Relaxed crystal structures

NdIrI (R-3m), relaxed in rev-vdW-DF2:
{"group": "R-3m", "cell": {"a": 4.338, "c": 34.164}, "sites": [["Nd", "6c", 0, 0, 0.0547], ["Ir", "6c", 0, 0, 0.3342], ["I", "6c", 0, 0, 0.2165]]}

NdRhBr (R-3m), relaxed in rev-vdW-DF2:
{"group": "R-3m", "cell": {"a": 4.296, "c": 31.107}, "sites": [["Nd", "6c", 0, 0, 0.0596], ["Rh", "6c", 0, 0, 0.3347], ["Br", "6c", 0, 0, 0.215]]}

NdRhCl (R-3m), relaxed in rev-vdW-DF2:
{"group": "R-3m", "cell": {"a": 4.284, "c": 28.476}, "sites": [["Nd", "6c", 0, 0, 0.0655], ["Rh", "6c", 0, 0, 0.3351], ["Cl", "6c", 0, 0, 0.2118]]}

NdIrCl (R-3m), relaxed in rev-vdW-DF2:
{"group": "R-3m", "cell": {"a": 4.306, "c": 28.556}, "sites": [["Nd", "6c", 0, 0, 0.0663], ["Ir", "6c", 0, 0, 0.3353], ["Cl", "6c", 0, 0, 0.2111]]}

NdIrBr (R-3m), relaxed in rev-vdW-DF2:
{"group": "R-3m", "cell": {"a": 4.312, "c": 31.357}, "sites": [["Nd", "6c", 0, 0, 0.0601], ["Ir", "6c", 0, 0, 0.3346], ["Br", "6c", 0, 0, 0.2146]]}

NdRhCl (P-3m1), no spin, relaxed in rev-vdW-DF2:
{"group": "P-3m1", "cell": {"a": 4.272, "c": 9.726}, "sites": [["Nd", "2c", 0, 0, 0.1922], ["Rh", "2d", "1/3", "2/3", 0.0053], ["Cl", "2d", "1/3", "2/3", 0.6416]]}

NdRhCl (R-3m), relaxed in vdW-DF3-opt2:
{"group": "R-3m", "cell": {"a": 4.281, "c": 28.192}, "sites": [["Nd", "6c", 0, 0, 0.0661], ["Rh", "6c", 0, 0, 0.3351], ["Cl", "6c", 0, 0, 0.2111]]}
